Relaxed structures from a DFT study of cyclo[C(CH3)(NCH3)N(CH3)Si] adsorbed on Ru(10-11)

They can include metastable forms and reference structures, such as a clean host or a free molecule. Learned potentials proposed many of the starting structures, and made any amorphous part.

A slab (C4H9N2Ru56Si), relaxed in rev-vdW-DF2 with the first 28 atoms held:
72
Lattice="9.7555 0 0 -4.8777 9.4871 0 0 0 25" pbc="T T F"
Ru 3.493 0 6
Ru 8.371 1.355 6
Ru 3.493 2.711 6
Ru -1.385 4.066 6
Ru 3.493 5.421 6
Ru -1.385 6.777 6
Ru 3.493 8.132 6
Ru 0.866 0 6.343
Ru 5.743 1.355 6.343
Ru 0.866 2.711 6.343
Ru 5.744 4.066 6.343
Ru 0.866 5.421 6.343
Ru 5.744 6.777 6.343
Ru 0.866 8.132 6.343
Ru 7.241 0 8.058
Ru 2.363 1.355 8.058
Ru 7.241 2.711 8.058
Ru 2.363 4.066 8.058
Ru -2.515 5.421 8.058
Ru 2.363 6.777 8.058
Ru -2.515 8.132 8.058
Ru 4.614 0 8.401
Ru -0.264 1.355 8.401
Ru 4.614 2.711 8.401
Ru -0.264 4.066 8.401
Ru 4.614 5.421 8.401
Ru -0.264 6.777 8.401
Ru 4.614 8.132 8.401
Ru 6.113 1.378 10.149
Ru 1.215 2.714 10.146
Ru 1.239 5.421 10.123
Ru 6.087 6.791 10.117
Ru -3.669 9.48 10.116
Ru 6.099 4.073 10.15
Ru 1.23 8.134 10.166
Ru 8.333 0.005 10.478
Ru 3.491 1.332 10.506
Ru -1.4 2.732 10.474
Ru 3.476 4.058 10.483
Ru -1.411 5.439 10.491
Ru 3.479 6.775 10.47
Ru -1.393 8.142 10.505
Ru 0.127 1.362 12.129
Ru 5.008 2.75 12.145
Ru 0.132 4.063 12.133
Ru 4.997 5.438 12.14
Ru 5 8.13 12.136
Ru 5.01 0.056 12.227
Ru 0.177 6.745 12.163
Ru 2.336 2.718 12.413
Ru 7.224 4.061 12.419
Ru 2.352 5.424 12.42
Ru 2.286 0.049 12.458
Ru 7.287 1.35 12.49
Ru -2.565 6.71 12.5
Ru 2.387 8.159 12.504
Si -1.08 8.095 13.73
N 6.942 0.008 14.107
C 5.506 0.178 14.375
H 5.604 2.36 14.594
H 4.014 9.401 14.901
N -0.054 8.533 15.04
C 5.162 1.48 15.095
H 4.07 1.608 15.128
C 2.977 9.405 15.263
H 2.794 8.472 15.822
H 7.717 0.78 15.938
H 5.54 1.477 16.135
C -0.152 8.381 16.482
H -0.683 7.441 16.692
H 0.843 8.317 16.951
H -0.709 9.204 16.965

A slab (C4H9N2Ru56Si), relaxed in rev-vdW-DF2 with the first 28 atoms held:
72
Lattice="9.7555 0 0 -4.8777 9.4871 0 0 0 25" pbc="T T F"
Ru 3.493 0 6
Ru 8.371 1.355 6
Ru 3.493 2.711 6
Ru -1.385 4.066 6
Ru 3.493 5.421 6
Ru -1.385 6.777 6
Ru 3.493 8.132 6
Ru 0.866 0 6.343
Ru 5.743 1.355 6.343
Ru 0.866 2.711 6.343
Ru 5.744 4.066 6.343
Ru 0.866 5.421 6.343
Ru 5.744 6.777 6.343
Ru 0.866 8.132 6.343
Ru 7.241 0 8.058
Ru 2.363 1.355 8.058
Ru 7.241 2.711 8.058
Ru 2.363 4.066 8.058
Ru -2.515 5.421 8.058
Ru 2.363 6.777 8.058
Ru -2.515 8.132 8.058
Ru 4.614 0 8.401
Ru -0.264 1.355 8.401
Ru 4.614 2.711 8.401
Ru -0.264 4.066 8.401
Ru 4.614 5.421 8.401
Ru -0.264 6.777 8.401
Ru 4.614 8.132 8.401
Ru 1.209 0.015 10.117
Ru 1.209 2.703 10.116
Ru 6.113 4.089 10.149
Ru 1.215 5.425 10.146
Ru 1.239 8.131 10.123
Ru 6.108 1.358 10.166
Ru 6.099 6.784 10.151
Ru 3.485 1.365 10.505
Ru 8.333 2.716 10.478
Ru 3.491 4.043 10.506
Ru -1.4 5.443 10.474
Ru 3.476 6.768 10.483
Ru -1.412 8.149 10.49
Ru 3.479 9.486 10.47
Ru 0.122 1.354 12.137
Ru 0.127 4.073 12.129
Ru 5.008 5.461 12.145
Ru 0.132 6.774 12.133
Ru 4.997 8.148 12.14
Ru 5.01 2.768 12.227
Ru 0.178 9.456 12.163
Ru 2.336 5.429 12.413
Ru -2.531 6.771 12.419
Ru 2.352 8.135 12.421
Ru 7.264 1.383 12.504
Ru 2.286 2.76 12.457
Ru 7.288 4.061 12.49
Ru -2.565 9.421 12.5
Si 3.798 1.318 13.729
N 6.939 2.719 14.108
C 5.503 2.891 14.375
H 5.604 5.072 14.593
H -0.869 2.614 14.905
N 4.82 1.76 15.041
C 5.161 4.194 15.094
H 4.069 4.324 15.127
C 7.849 2.625 15.265
H 7.659 1.694 15.825
H 7.715 3.489 15.938
H 5.537 4.191 16.134
C 4.708 1.62 16.483
H 4.193 0.673 16.697
H 5.698 1.581 16.963
H 4.131 2.437 16.953

A slab (C4H9N2Ru56Si), relaxed in rev-vdW-DF2 with the first 28 atoms held:
72
Lattice="9.7555 0 0 -4.8777 9.4871 0 0 0 25" pbc="T T F"
Ru 3.493 0 6
Ru 8.371 1.355 6
Ru 3.493 2.711 6
Ru -1.385 4.066 6
Ru 3.493 5.421 6
Ru -1.385 6.777 6
Ru 3.493 8.132 6
Ru 0.866 0 6.343
Ru 5.743 1.355 6.343
Ru 0.866 2.711 6.343
Ru 5.744 4.066 6.343
Ru 0.866 5.421 6.343
Ru 5.744 6.777 6.343
Ru 0.866 8.132 6.343
Ru 7.241 0 8.058
Ru 2.363 1.355 8.058
Ru 7.241 2.711 8.058
Ru 2.363 4.066 8.058
Ru -2.515 5.421 8.058
Ru 2.363 6.777 8.058
Ru -2.515 8.132 8.058
Ru 4.614 0 8.401
Ru -0.264 1.355 8.401
Ru 4.614 2.711 8.401
Ru -0.264 4.066 8.401
Ru 4.614 5.421 8.401
Ru -0.264 6.777 8.401
Ru 4.614 8.132 8.401
Ru 1.228 0.004 10.147
Ru 6.096 1.353 10.131
Ru 1.233 2.73 10.14
Ru 6.107 4.067 10.145
Ru 1.213 5.435 10.121
Ru 6.108 6.78 10.141
Ru 1.22 8.132 10.123
Ru 3.478 1.351 10.475
Ru 8.351 2.7 10.486
Ru 3.477 4.092 10.486
Ru -1.404 5.411 10.469
Ru 3.473 6.795 10.512
Ru -1.416 8.135 10.467
Ru 3.483 9.484 10.514
Ru 4.994 2.699 12.127
Ru 0.179 4.092 12.138
Ru 0.132 6.774 12.128
Ru 0.136 9.482 12.136
Ru 0.183 1.389 12.189
Ru 4.991 5.407 12.172
Ru 5.02 8.069 12.278
Ru 2.366 2.708 12.425
Ru 7.243 4.078 12.42
Ru -2.467 6.749 12.436
Ru -2.486 9.477 12.426
Ru 7.182 1.46 12.476
Ru 2.362 5.436 12.541
Ru 2.315 8.121 12.487
Si 8.653 0.139 13.758
N 3.954 5.774 13.932
C 4.384 7.157 14.207
N 3.23 8.05 14.49
H 3.675 3.841 14.707
H 6.325 6.628 15.039
C 4.038 4.818 15.056
C 5.455 7.257 15.292
H 5.076 4.69 15.401
H -3.947 8.293 15.375
H 1.843 6.841 15.537
C 2.36 7.806 15.649
H 1.599 8.598 15.681
H 3.413 5.149 15.903
H 5.082 6.936 16.281
H 2.938 7.817 16.589
